Relaxed structures from a DFT study of Al on W's site at the top of the slip by 1/2[1-11] on (110) in W (Im-3m)

They can include metastable forms and reference structures, such as a clean host or a free molecule. Learned potentials proposed many of the starting structures, and made any amorphous part.

A guest at one site (AlW119), relaxed in r2SCAN with the slip held:
120
Lattice="7.3183 -5.1748 0 1.8296 10.3497 0 0.4574 -1.2937 22.5901" pbc="T T T"
W 5.489 -3.881 1.03
W 1.829 -1.293 1.03
W 4.575 -1.294 1.03
W 7.318 -1.294 1.03
W 0.915 1.294 1.031
W 3.659 1.293 1.03
W 6.403 1.294 1.032
W 2.745 3.882 1.028
W 5.488 3.881 1.03
W 8.233 3.881 1.029
W 1.83 6.468 1.029
W 4.575 6.47 1.033
W 7.319 -5.175 3.275
W 3.66 -2.587 3.274
W 6.402 -2.586 3.275
W 2.746 -0.001 3.275
W 5.488 0 3.274
W 8.234 -0.002 3.275
W 1.829 2.587 3.274
W 4.572 2.588 3.275
W 7.318 2.588 3.273
W 3.659 5.175 3.274
W 6.406 5.174 3.276
W 2.743 7.763 3.276
W 5.487 -3.88 5.515
W 1.834 -1.297 5.513
W 4.574 -1.294 5.529
W 7.314 -1.291 5.513
W 0.915 1.294 5.508
W 3.66 1.293 5.514
W 6.403 1.295 5.512
W 2.744 3.882 5.514
W 5.489 3.881 5.517
W 8.233 3.88 5.514
W 1.829 6.468 5.515
W 4.574 6.467 5.513
W 7.313 -5.189 7.737
W 3.665 -2.591 7.745
W 5.484 0.005 7.745
W 8.229 0.006 7.748
W 1.834 2.601 7.737
W 6.399 5.175 7.749
W 2.749 7.757 7.749
W 6.425 -2.603 7.77
W 2.722 0.016 7.77
W 4.578 2.585 7.75
W 7.319 2.584 7.752
W 3.66 5.178 7.751
Al 0.917 1.296 9.941
W 5.488 -3.876 10.01
W 1.842 -1.339 9.987
W 4.575 -1.292 9.969
W 7.305 -1.25 9.987
W 3.661 1.286 10.01
W 6.419 1.296 9.996
W 2.718 3.858 9.984
W 5.487 3.881 9.988
W 8.257 3.906 9.985
W 1.831 6.467 10.009
W 4.559 6.466 9.995
W 6.862 -3.86 12.358
W 3.2 -1.284 12.408
W 5.949 -1.301 12.412
W 2.282 1.272 12.358
W 5.034 1.301 12.431
W 7.767 1.287 12.435
W 1.383 3.907 12.435
W 4.119 3.881 12.417
W 6.86 3.88 12.419
W 3.211 6.476 12.432
W 5.945 6.461 12.431
W 2.275 9.029 12.436
W 5.037 -2.591 14.646
W 7.778 -2.593 14.648
W 1.37 0.005 14.648
W 4.109 0.004 14.647
W 6.861 -0.002 14.668
W 3.198 2.592 14.655
W 5.944 2.589 14.663
W 8.69 2.587 14.666
W 2.289 5.174 14.666
W 5.032 5.174 14.663
W 7.78 5.17 14.655
W 4.117 7.764 14.668
W 6.861 -3.879 16.888
W 3.204 -1.293 16.89
W 5.944 -1.294 16.89
W 2.286 1.292 16.889
W 5.029 1.294 16.894
W 7.775 1.293 16.897
W 1.373 3.879 16.895
W 4.116 3.88 16.896
W 6.862 3.882 16.895
W 3.203 6.47 16.898
W 5.949 6.467 16.895
W 2.287 9.058 16.896
W 5.032 -2.587 19.135
W 7.774 -2.589 19.133
W 1.373 0.001 19.133
W 4.116 0 19.135
W 6.861 -0.001 19.134
W 3.202 2.588 19.135
W 5.945 2.587 19.135
W 8.691 2.588 19.136
W 2.286 5.174 19.136
W 5.032 5.176 19.135
W 7.776 5.175 19.135
W 4.117 7.762 19.135
W 6.861 -3.881 21.379
W 3.202 -1.293 21.38
W 5.946 -1.295 21.379
W 2.287 1.294 21.379
W 5.032 1.293 21.379
W 7.775 1.293 21.379
W 1.371 3.881 21.38
W 4.116 3.881 21.38
W 6.86 3.881 21.38
W 3.203 6.469 21.38
W 5.946 6.469 21.38
W 2.288 9.056 21.379

A guest at one site (AlW119), relaxed in r2SCAN with the slip held:
120
Lattice="7.3183 -5.1748 0 1.8296 10.3497 0 0.4574 -1.2937 22.5901" pbc="T T T"
W 5.487 -3.88 1.032
W 1.831 -1.295 1.032
W 4.573 -1.294 1.029
W 7.32 -1.296 1.032
W 0.914 1.293 1.031
W 3.657 1.295 1.032
W 6.403 1.293 1.029
W 2.745 3.882 1.029
W 5.491 3.88 1.032
W 8.233 3.882 1.031
W 1.828 6.471 1.032
W 4.575 6.469 1.029
W 7.319 -5.175 3.27
W 3.659 -2.587 3.288
W 6.4 -2.585 3.268
W 2.746 -0.003 3.27
W 5.49 0.001 3.272
W 8.232 0 3.275
W 1.829 2.586 3.277
W 4.573 2.587 3.275
W 7.319 2.589 3.277
W 3.658 5.174 3.272
W 6.402 5.177 3.27
W 2.748 7.759 3.269
W 5.508 -3.896 5.539
W 1.811 -1.28 5.54
W 4.573 -1.295 5.505
W 7.314 -1.288 5.511
W 0.924 1.306 5.491
W 3.666 1.29 5.511
W 6.4 1.289 5.513
W 2.748 3.886 5.512
W 5.481 3.885 5.511
W 8.225 3.87 5.491
W 1.833 6.463 5.51
W 4.574 6.47 5.506
Al 7.316 -5.176 7.739
W 3.659 -2.588 7.742
W 6.393 -2.559 7.745
W 2.771 0 7.745
W 5.494 0.003 7.748
W 8.234 0 7.748
W 1.813 2.568 7.738
W 4.574 2.588 7.746
W 7.334 2.608 7.738
W 3.654 5.171 7.748
W 6.377 5.176 7.746
W 2.756 7.734 7.746
W 5.51 -3.905 9.937
W 1.81 -1.272 9.94
W 4.564 -1.302 10.003
W 7.318 -1.29 9.987
W 0.915 1.313 10.011
W 3.668 1.289 9.983
W 6.399 1.298 9.984
W 2.749 3.877 9.986
W 5.479 3.886 9.986
W 8.234 3.864 10.012
W 1.828 6.467 9.985
W 4.583 6.475 10.004
W 6.857 -3.881 12.418
W 3.192 -1.3 12.406
W 5.947 -1.285 12.427
W 2.285 1.296 12.42
W 5.03 1.29 12.42
W 7.78 1.294 12.416
W 1.369 3.879 12.417
W 4.119 3.886 12.422
W 6.863 3.876 12.424
W 3.201 6.462 12.426
W 5.957 6.476 12.404
W 2.287 9.057 12.418
W 5.029 -2.587 14.659
W 7.776 -2.588 14.662
W 1.374 -0.002 14.658
W 4.117 0.001 14.662
W 6.863 0 14.663
W 3.201 2.587 14.662
W 5.947 2.588 14.662
W 8.692 2.588 14.663
W 2.285 5.174 14.664
W 5.03 5.174 14.663
W 7.774 5.178 14.66
W 4.118 7.761 14.659
W 6.86 -3.881 16.895
W 3.201 -1.294 16.896
W 5.946 -1.294 16.897
W 2.287 1.293 16.897
W 5.031 1.294 16.896
W 7.775 1.294 16.898
W 1.373 3.88 16.897
W 4.118 3.881 16.897
W 6.86 3.882 16.897
W 3.202 6.469 16.897
W 5.946 6.469 16.896
W 2.288 9.056 16.895
W 5.031 -2.588 19.137
W 7.775 -2.587 19.137
W 1.372 -0.001 19.136
W 4.117 0 19.136
W 6.861 0 19.136
W 3.202 2.586 19.136
W 5.945 2.588 19.138
W 8.69 2.588 19.137
W 2.288 5.174 19.137
W 5.032 5.175 19.137
W 7.777 5.175 19.136
W 4.117 7.763 19.136
W 6.861 -3.882 21.381
W 3.201 -1.293 21.381
W 5.945 -1.294 21.383
W 2.287 1.295 21.379
W 5.031 1.293 21.379
W 7.776 1.293 21.38
W 1.372 3.881 21.379
W 4.117 3.881 21.383
W 6.861 3.881 21.381
W 3.202 6.469 21.381
W 5.947 6.468 21.38
W 2.288 9.056 21.382

A guest at one site (AlW119), relaxed in r2SCAN with the slip held:
120
Lattice="7.3183 -5.1748 0 1.8296 10.3497 0 0.4574 -1.2937 22.5901" pbc="T T T"
W 5.486 -3.879 1.028
W 1.833 -1.295 1.027
W 4.574 -1.293 1.045
W 7.314 -1.293 1.027
W 0.915 1.294 1.026
W 3.661 1.292 1.027
W 6.405 1.295 1.029
W 2.743 3.879 1.036
W 5.489 3.881 1.032
W 8.234 3.884 1.036
W 1.829 6.468 1.033
W 4.573 6.467 1.029
W 7.308 -5.188 3.25
W 1.839 2.599 3.249
W 3.66 -2.585 3.265
W 6.425 -2.602 3.296
W 2.724 0.015 3.297
W 5.489 -0.002 3.265
W 8.23 0.004 3.273
W 4.58 2.585 3.273
W 7.313 2.582 3.274
W 3.664 5.18 3.275
W 6.397 5.178 3.273
W 2.748 7.758 3.273
W 5.461 -3.879 5.51
W 1.84 -1.317 5.51
W 4.574 -1.293 5.509
W 7.307 -1.271 5.511
Al 0.916 1.296 5.509
W 3.687 1.291 5.509
W 6.408 1.298 5.509
W 2.729 3.859 5.508
W 5.489 3.88 5.513
W 8.248 3.904 5.508
W 1.829 6.468 5.51
W 4.57 6.465 5.509
W 6.427 -2.605 7.714
W 2.721 0.017 7.715
W 8.229 0.004 7.741
W 4.581 2.583 7.741
W 7.316 2.582 7.742
W 3.661 5.18 7.741
W 6.396 5.179 7.742
W 2.748 7.758 7.741
W 7.312 -5.183 7.767
W 3.66 -2.586 7.752
W 5.488 -0.001 7.751
W 1.835 2.596 7.766
W 5.488 -3.88 9.997
W 1.837 -1.291 9.988
W 4.575 -1.294 9.956
W 7.311 -1.296 9.988
W 0.915 1.293 9.994
W 3.661 1.292 9.997
W 6.404 1.293 9.988
W 2.745 3.879 9.972
W 5.487 3.882 9.974
W 8.232 3.884 9.97
W 1.83 6.468 9.983
W 4.573 6.47 9.989
W 6.861 -3.88 12.427
W 3.206 -1.292 12.416
W 5.942 -1.297 12.417
W 2.287 1.295 12.426
W 5.032 1.297 12.427
W 7.776 1.292 12.421
W 1.37 3.883 12.415
W 4.113 3.878 12.41
W 6.865 3.883 12.409
W 3.202 6.471 12.422
W 5.945 6.464 12.429
W 2.29 9.056 12.416
W 5.031 -2.586 14.664
W 7.775 -2.588 14.663
W 1.373 0 14.663
W 4.117 -0.001 14.663
W 6.862 -0.001 14.663
W 3.201 2.589 14.664
W 5.946 2.588 14.66
W 8.689 2.589 14.662
W 2.288 5.173 14.661
W 5.032 5.174 14.661
W 7.776 5.173 14.663
W 4.116 7.764 14.663
W 6.861 -3.881 16.897
W 3.202 -1.294 16.898
W 5.946 -1.293 16.898
W 2.286 1.294 16.898
W 5.033 1.293 16.897
W 7.776 1.294 16.896
W 1.371 3.882 16.898
W 4.117 3.88 16.896
W 6.86 3.882 16.898
W 3.203 6.468 16.897
W 5.946 6.468 16.897
W 2.287 9.056 16.897
W 5.031 -2.588 19.138
W 7.776 -2.587 19.138
W 1.372 0 19.139
W 4.116 0 19.138
W 6.861 0 19.141
W 3.202 2.588 19.136
W 5.946 2.587 19.136
W 8.69 2.587 19.136
W 2.288 5.175 19.136
W 5.031 5.175 19.141
W 7.776 5.174 19.138
W 4.116 7.762 19.139
W 6.86 -3.88 21.384
W 3.204 -1.295 21.383
W 5.945 -1.295 21.381
W 2.287 1.294 21.383
W 5.028 1.295 21.383
W 7.775 1.292 21.38
W 1.374 3.879 21.383
W 4.117 3.882 21.38
W 6.864 3.88 21.383
W 3.2 6.471 21.384
W 5.947 6.47 21.381
W 2.286 9.056 21.383

A guest at one site (AlW119), relaxed in r2SCAN with the slip held:
120
Lattice="7.3183 -5.1748 0 1.8296 10.3497 0 0.4574 -1.2937 22.5901" pbc="T T T"
W 4.573 -1.296 1.023
W 7.315 -1.29 1.031
W 0.925 1.307 1.008
W 3.665 1.291 1.03
W 6.399 1.288 1.031
W 2.749 3.887 1.031
W 5.483 3.883 1.03
W 8.225 3.87 1.008
W 1.832 6.464 1.03
W 4.574 6.47 1.023
W 5.51 -3.896 1.056
W 1.808 -1.279 1.057
Al 7.318 -5.177 3.273
W 3.659 -2.587 3.271
W 6.394 -2.565 3.271
W 2.773 -0.002 3.269
W 5.493 0.005 3.271
W 8.234 0 3.271
W 1.814 2.564 3.271
W 4.574 2.588 3.272
W 7.334 2.611 3.271
W 3.655 5.17 3.271
W 6.375 5.179 3.27
W 2.754 7.74 3.272
W 5.51 -3.896 5.482
W 1.808 -1.279 5.482
W 4.574 -1.296 5.516
W 7.315 -1.29 5.508
W 0.925 1.307 5.53
W 3.665 1.291 5.508
W 6.4 1.288 5.507
W 2.749 3.887 5.507
W 5.483 3.883 5.508
W 8.222 3.869 5.53
W 1.833 6.465 5.508
W 4.574 6.471 5.516
W 7.319 -5.175 7.745
W 3.659 -2.588 7.725
W 6.4 -2.586 7.748
W 2.747 -0.004 7.747
W 5.489 0.001 7.742
W 8.233 0 7.741
W 1.83 2.585 7.737
W 4.574 2.588 7.741
W 7.318 2.588 7.737
W 3.659 5.175 7.742
W 6.401 5.179 7.747
W 2.748 7.761 7.748
W 5.487 -3.881 9.981
W 1.831 -1.295 9.98
W 4.574 -1.296 9.988
W 7.32 -1.296 9.98
W 0.914 1.294 9.982
W 3.657 1.296 9.981
W 6.403 1.294 9.986
W 2.744 3.883 9.986
W 5.491 3.878 9.981
W 8.234 3.88 9.982
W 1.828 6.472 9.982
W 4.574 6.47 9.988
W 6.861 -3.88 12.42
W 3.2 -1.294 12.422
W 5.946 -1.293 12.418
W 2.287 1.292 12.422
W 5.032 1.291 12.42
W 7.776 1.293 12.422
W 1.373 3.879 12.42
W 4.116 3.882 12.42
W 6.86 3.882 12.42
W 3.202 6.469 12.421
W 5.947 6.469 12.422
W 2.287 9.057 12.419
W 5.031 -2.588 14.664
W 7.775 -2.586 14.664
W 1.371 0 14.663
W 4.118 0 14.664
W 6.861 0 14.661
W 3.202 2.587 14.662
W 5.945 2.588 14.665
W 8.69 2.587 14.662
W 2.288 5.175 14.663
W 5.032 5.175 14.663
W 7.776 5.175 14.663
W 4.117 7.762 14.663
W 6.861 -3.881 16.899
W 3.2 -1.293 16.899
W 5.946 -1.294 16.901
W 2.287 1.295 16.897
W 5.032 1.293 16.897
W 7.776 1.293 16.897
W 1.372 3.88 16.897
W 4.116 3.882 16.901
W 6.862 3.88 16.899
W 3.201 6.469 16.899
W 5.946 6.468 16.899
W 2.287 9.056 16.899
W 5.031 -2.588 19.138
W 7.777 -2.589 19.14
W 1.371 -0.001 19.14
W 4.114 0.001 19.14
W 6.86 -0.001 19.138
W 3.202 2.588 19.137
W 5.949 2.587 19.14
W 8.691 2.587 19.14
W 2.286 5.177 19.14
W 5.032 5.175 19.138
W 7.774 5.176 19.14
W 4.119 7.761 19.14
W 6.857 -3.88 21.378
W 3.204 -1.296 21.379
W 5.947 -1.293 21.381
W 2.286 1.292 21.385
W 5.031 1.294 21.384
W 7.777 1.295 21.385
W 1.372 3.881 21.384
W 4.116 3.88 21.381
W 6.859 3.884 21.379
W 3.205 6.467 21.378
W 5.946 6.468 21.398
W 2.287 9.056 21.378

A guest at one site (AlW119), relaxed in r2SCAN with the slip held:
120
Lattice="7.3183 -5.1748 0 1.8296 10.3497 0 0.4574 -1.2937 22.5901" pbc="T T T"
W 5.46 -3.879 1.028
W 1.84 -1.317 1.028
W 4.574 -1.294 1.028
W 7.307 -1.27 1.029
Al 0.916 1.297 1.027
W 3.687 1.291 1.027
W 6.407 1.298 1.028
W 2.728 3.857 1.028
W 5.488 3.88 1.028
W 8.25 3.904 1.028
W 1.829 6.468 1.028
W 4.571 6.464 1.028
W 6.424 -2.602 3.245
W 2.723 0.014 3.245
W 7.308 -5.187 3.29
W 3.659 -2.585 3.277
W 5.489 -0.001 3.276
W 8.23 0.004 3.269
W 1.84 2.599 3.289
W 4.58 2.585 3.269
W 7.314 2.582 3.268
W 3.664 5.18 3.268
W 6.398 5.177 3.269
W 2.748 7.758 3.269
W 5.486 -3.878 5.511
W 1.832 -1.294 5.511
W 4.574 -1.294 5.493
W 7.315 -1.293 5.511
W 0.914 1.294 5.512
W 3.662 1.291 5.51
W 6.404 1.295 5.509
W 2.743 3.879 5.503
W 5.489 3.881 5.506
W 8.234 3.883 5.503
W 1.83 6.468 5.506
W 4.574 6.467 5.508
W 7.318 -5.174 7.742
W 3.66 -2.586 7.744
W 6.401 -2.586 7.741
W 2.746 -0.001 7.74
W 5.488 -0.001 7.744
W 8.234 -0.003 7.739
W 1.83 2.588 7.742
W 4.571 2.588 7.74
W 7.318 2.587 7.744
W 3.66 5.176 7.744
W 6.406 5.173 7.74
W 2.742 7.764 7.74
W 5.489 -3.881 9.985
W 1.829 -1.294 9.985
W 4.574 -1.293 9.984
W 7.319 -1.292 9.985
W 0.914 1.293 9.984
W 3.659 1.294 9.984
W 6.404 1.295 9.979
W 2.746 3.879 9.987
W 5.49 3.882 9.988
W 8.232 3.881 9.988
W 1.829 6.469 9.987
W 4.574 6.468 9.98
W 6.862 -3.879 12.422
W 3.203 -1.295 12.421
W 5.946 -1.294 12.422
W 2.287 1.295 12.422
W 5.033 1.294 12.421
W 7.777 1.291 12.421
W 1.371 3.882 12.424
W 4.116 3.882 12.422
W 6.86 3.881 12.425
W 3.201 6.469 12.423
W 5.946 6.467 12.42
W 2.286 9.057 12.423
W 5.031 -2.587 14.666
W 7.776 -2.588 14.665
W 1.372 0 14.665
W 4.116 0.001 14.664
W 6.86 0 14.667
W 3.202 2.588 14.664
W 5.946 2.587 14.663
W 8.69 2.587 14.665
W 2.287 5.176 14.663
W 5.032 5.175 14.669
W 7.776 5.174 14.665
W 4.117 7.762 14.664
W 6.859 -3.88 16.901
W 3.203 -1.295 16.901
W 5.945 -1.294 16.898
W 2.287 1.293 16.9
W 5.029 1.295 16.902
W 7.775 1.293 16.898
W 1.373 3.878 16.902
W 4.117 3.882 16.899
W 6.863 3.88 16.902
W 3.2 6.471 16.902
W 5.947 6.47 16.898
W 2.287 9.056 16.9
W 7.773 -2.586 19.135
W 1.372 0 19.135
W 4.119 -0.003 19.135
W 6.863 0.002 19.138
W 3.199 2.585 19.143
W 5.946 2.587 19.141
W 8.693 2.59 19.144
W 2.287 5.175 19.14
W 5.03 5.173 19.139
W 7.773 5.178 19.136
W 4.119 7.761 19.135
W 5.031 -2.587 19.154
W 6.884 -3.897 21.407
W 3.18 -1.278 21.407
W 5.946 -1.296 21.373
W 2.297 1.307 21.359
W 5.037 1.291 21.381
W 7.77 1.288 21.382
W 1.369 3.886 21.382
W 4.121 3.887 21.383
W 6.855 3.884 21.382
W 3.205 6.464 21.382
W 5.947 6.471 21.374
W 2.276 9.042 21.36
